Relaxed point defects in Si9Ge (R3m)

Each is one defect in a periodic cell, named by the atoms that it adds and removes. Nearby atoms may have rearranged, and its site needn't be the most stable one. Unless it was free, the lattice is the bulk crystal's, which may come from another functional.

One interstitial Si atom (Ge7Si64, charge +2), loosely relaxed in r2SCAN:
71
Lattice="-7.7277 -6.6924 0 1.9319 -10.0385 0 0 -2.2308 15.7711" pbc="T T T"
Si -0.007 -11.126 0.729
Si -5.77 -16.714 2.34
Si -3.873 -13.391 2.321
Si -5.795 -10.042 2.323
Si -1.97 -10.019 2.348
Si -3.865 -6.685 2.316
Si -0.009 -6.687 2.316
Si -1.937 -3.386 2.341
Si -5.801 -14.484 3.109
Si -3.875 -11.177 3.112
Si -5.771 -7.825 3.107
Si -1.927 -7.79 3.109
Si -3.877 -4.471 3.111
Si 0.019 -4.467 3.111
Si 0.006 -11.16 3.193
Si -5.799 -14.498 5.463
Si -3.868 -11.151 5.466
Si -5.799 -7.805 5.461
Si -1.94 -7.806 5.464
Si -3.868 -4.463 5.464
Si -0.006 -4.464 5.464
Si -0.003 -11.15 5.56
Si -3.862 -15.619 6.229
Si -5.791 -12.272 6.23
Si -1.942 -12.284 6.243
Si -3.859 -8.926 6.23
Si 0.003 -8.906 6.246
Si -1.928 -5.58 6.23
Si 0.018 -2.243 6.242
Si -3.868 -15.611 8.583
Si -5.801 -12.263 8.582
Si -1.941 -12.268 8.593
Si -3.866 -8.918 8.584
Si -0.003 -8.915 8.598
Si -1.933 -5.575 8.581
Si -0.003 -2.226 8.591
Si -5.793 -10.037 9.344
Si -1.928 -10.04 9.347
Si -3.857 -6.69 9.344
Si -1.928 -3.35 9.342
Si -5.789 -16.731 9.351
Si -3.863 -13.386 9.352
Si 0.006 -6.687 9.352
Si -5.792 -16.725 11.707
Si -3.872 -13.381 11.707
Si -5.801 -10.034 11.696
Si -1.94 -10.037 11.704
Si -3.862 -6.691 11.697
Si 0.004 -6.695 11.707
Si -1.936 -3.346 11.695
Si -1.928 -14.5 12.448
Si 0.007 -11.16 12.446
Si -5.788 -14.504 12.478
Si -3.867 -11.154 12.461
Si -5.782 -7.81 12.453
Si -1.923 -7.811 12.457
Si 0.005 -4.464 12.451
Ge 0.003 -11.109 14.849
Ge -1.926 -7.866 14.85
Ge -5.717 -7.77 14.846
Ge -5.805 -14.502 14.873
Ge -1.996 -14.505 14.852
Ge -3.963 -11.107 14.855
Ge 0.038 -4.486 14.858
Si -2.005 -12.225 15.705
Si -7.635 -8.895 15.7
Si -3.852 -8.912 15.745
Si 0.02 -8.914 15.746
Si -1.935 -5.646 15.713
Si -3.892 -15.609 15.751
Si -5.791 -12.3 15.752

One interstitial Si atom (Ge7Si64, charge -2), loosely relaxed in r2SCAN:
71
Lattice="-7.7277 -6.6924 0 1.9319 -10.0385 0 0 -2.2308 15.7711" pbc="T T T"
Si 0.865 -9.401 1.696
Si -3.868 -13.409 2.303
Si -5.85 -10.072 2.294
Si -2.02 -10.047 2.302
Si -3.799 -6.67 2.302
Si 0.006 -6.704 2.309
Si -1.949 -3.312 2.297
Si -5.78 -14.469 3.122
Si -3.944 -11.176 3.082
Si -0.086 -11.146 3.1
Si -5.609 -7.888 3.11
Si -1.907 -7.821 3.085
Si -0.052 -4.451 3.081
Si -3.856 -4.445 3.087
Si -5.621 -16.885 3.653
Si -3.894 -11.153 5.447
Si -0.021 -11.132 5.448
Si -1.936 -7.799 5.444
Si -3.871 -4.439 5.445
Si -0.009 -4.441 5.442
Si -5.78 -14.487 5.473
Si -5.737 -7.83 5.475
Si -3.838 -15.63 6.218
Si -1.961 -12.255 6.237
Si 0.003 -8.909 6.213
Si -1.932 -5.568 6.205
Si 0.01 -2.211 6.192
Si -5.806 -12.254 6.254
Si -3.822 -8.941 6.262
Si -3.86 -15.608 8.573
Si -1.961 -12.269 8.584
Si -5.806 -12.243 8.601
Si -3.861 -8.924 8.595
Si -0.008 -8.916 8.561
Si -1.936 -5.572 8.56
Si -0.007 -2.225 8.557
Si -5.786 -16.729 9.337
Si -1.932 -10.037 9.347
Si 0.002 -6.695 9.347
Si -1.935 -3.348 9.333
Si -3.876 -13.386 9.375
Si -5.799 -10.023 9.375
Si -3.853 -6.692 9.356
Si -5.807 -16.723 11.688
Si -3.889 -13.378 11.725
Si -0.021 -13.38 11.685
Si -5.816 -10.024 11.722
Si -1.973 -10.022 11.684
Si -3.874 -6.682 11.71
Si -0.014 -6.692 11.693
Si -0.041 -11.135 12.388
Si -5.806 -14.506 12.488
Si -1.941 -14.493 12.489
Si -3.88 -11.149 12.498
Si -5.796 -7.799 12.487
Si -1.935 -7.804 12.486
Si -0.014 -4.469 12.464
Ge -0.046 -11.127 14.761
Ge -5.815 -14.501 14.896
Ge -1.951 -14.486 14.898
Ge -3.883 -11.147 14.906
Ge -5.778 -7.789 14.894
Ge -1.926 -7.793 14.892
Ge -0.019 -4.474 14.867
Si -0.018 -2.224 15.559
Si -3.869 -15.611 15.728
Si -5.809 -12.277 15.722
Si -1.924 -12.254 15.717
Si -3.841 -8.917 15.723
Si 0.005 -8.945 15.724
Si -1.943 -5.565 15.72

One interstitial Si atom (Ge7Si64, charge +1, atomic moments summing to 0.3 μB), loosely relaxed in r2SCAN:
71
Lattice="-7.7277 -6.6924 0 1.9319 -10.0385 0 0 -2.2308 15.7711" pbc="T T T"
Si -0.002 -11.111 0.791
Si -5.769 -16.718 2.343
Si -3.875 -13.383 2.316
Si -5.802 -10.029 2.321
Si -1.962 -10.022 2.35
Si -3.853 -6.682 2.31
Si -0.006 -6.683 2.306
Si -1.941 -3.371 2.344
Si -5.801 -14.481 3.101
Si -3.879 -11.166 3.107
Si -5.759 -7.811 3.108
Si -1.918 -7.79 3.102
Si -3.88 -4.465 3.106
Si 0.017 -4.46 3.105
Si 0.009 -11.154 3.223
Si -5.799 -14.502 5.458
Si -3.872 -11.151 5.462
Si -5.794 -7.804 5.464
Si -1.939 -7.807 5.457
Si -3.872 -4.461 5.458
Si -0.005 -4.461 5.458
Si -0.002 -11.156 5.574
Si -3.86 -15.618 6.229
Si -5.792 -12.275 6.226
Si -1.95 -12.283 6.242
Si -3.859 -8.927 6.227
Si 0.004 -8.907 6.247
Si -1.929 -5.578 6.223
Si 0.027 -2.243 6.246
Si -3.869 -15.613 8.581
Si -5.803 -12.266 8.579
Si -1.945 -12.271 8.59
Si -3.867 -8.921 8.576
Si -0.005 -8.915 8.599
Si -1.936 -5.572 8.576
Si 0 -2.227 8.594
Si -5.792 -10.039 9.347
Si -1.93 -10.045 9.341
Si -3.855 -6.694 9.338
Si -1.929 -3.348 9.345
Si -5.792 -16.732 9.353
Si -3.865 -13.388 9.353
Si 0.002 -6.687 9.352
Si -5.795 -16.728 11.706
Si -3.872 -13.386 11.709
Si -5.8 -10.037 11.699
Si -1.94 -10.047 11.691
Si -3.857 -6.7 11.69
Si 0.001 -6.699 11.702
Si -1.936 -3.352 11.696
Si -1.928 -14.512 12.447
Si 0.004 -11.162 12.44
Si -1.921 -7.826 12.446
Si -5.79 -14.508 12.481
Si -3.865 -11.159 12.468
Si -5.781 -7.811 12.458
Si 0.004 -4.473 12.452
Ge 0.003 -11.11 14.849
Ge -1.926 -7.852 14.84
Ge -5.805 -14.502 14.878
Ge -1.991 -14.499 14.852
Ge -3.956 -11.111 14.864
Ge -5.722 -7.777 14.853
Ge 0.027 -4.483 14.865
Si -3.886 -15.611 15.744
Si -5.797 -12.296 15.75
Si -1.995 -12.232 15.703
Si -7.643 -8.902 15.707
Si -3.843 -8.912 15.74
Si 0.011 -8.913 15.736
Si -1.941 -5.635 15.728

One interstitial Si atom (Ge7Si64, charge -1, atomic moments summing to 0.3 μB), loosely relaxed in r2SCAN:
71
Lattice="-7.7277 -6.6924 0 1.9319 -10.0385 0 0 -2.2308 15.7711" pbc="T T T"
Si 0.858 -9.409 1.712
Si -3.859 -13.398 2.299
Si -5.844 -10.069 2.295
Si -2.02 -10.032 2.302
Si -3.808 -6.663 2.302
Si -0.004 -6.701 2.298
Si -1.946 -3.319 2.295
Si -5.78 -14.438 3.127
Si -3.938 -11.168 3.088
Si -0.104 -11.158 3.108
Si -5.615 -7.886 3.116
Si -1.916 -7.812 3.092
Si -0.041 -4.452 3.082
Si -3.855 -4.443 3.089
Si -5.629 -16.85 3.663
Si -1.935 -7.8 5.449
Si -3.869 -4.444 5.446
Si -0.007 -4.449 5.442
Si -5.784 -14.497 5.477
Si -3.89 -11.157 5.452
Si -0.012 -11.142 5.458
Si -5.731 -7.838 5.48
Si -3.839 -15.632 6.218
Si -1.957 -12.26 6.235
Si 0.001 -8.914 6.216
Si -1.93 -5.57 6.206
Si 0.017 -2.221 6.201
Si -5.803 -12.26 6.251
Si -3.818 -8.946 6.265
Si -3.859 -15.61 8.574
Si -1.958 -12.268 8.584
Si -5.805 -12.249 8.598
Si -3.859 -8.925 8.597
Si -0.009 -8.917 8.565
Si -1.938 -5.573 8.56
Si -0.007 -2.23 8.56
Si -5.786 -16.732 9.334
Si -1.932 -10.038 9.346
Si 0 -6.694 9.345
Si -1.937 -3.349 9.333
Si -3.871 -13.387 9.368
Si -5.797 -10.027 9.37
Si -3.854 -6.692 9.354
Si -5.808 -16.718 11.686
Si -3.886 -13.377 11.72
Si -0.021 -13.38 11.684
Si -5.816 -10.025 11.721
Si -1.972 -10.023 11.681
Si -3.876 -6.682 11.705
Si -0.015 -6.69 11.695
Si -0.038 -11.135 12.385
Si -5.806 -14.502 12.487
Si -1.939 -14.495 12.485
Si -3.88 -11.149 12.493
Si -5.8 -7.797 12.484
Si -1.937 -7.805 12.479
Si -0.013 -4.465 12.469
Ge -0.044 -11.129 14.759
Ge -5.815 -14.5 14.893
Ge -1.949 -14.485 14.894
Ge -3.883 -11.148 14.901
Ge -5.778 -7.787 14.89
Ge -1.932 -7.797 14.883
Ge -0.019 -4.477 14.873
Si -0.016 -2.223 15.558
Si -3.866 -15.61 15.723
Si -5.807 -12.277 15.721
Si -1.923 -12.254 15.716
Si -3.846 -8.918 15.723
Si -0.002 -8.94 15.711
Si -1.944 -5.571 15.719
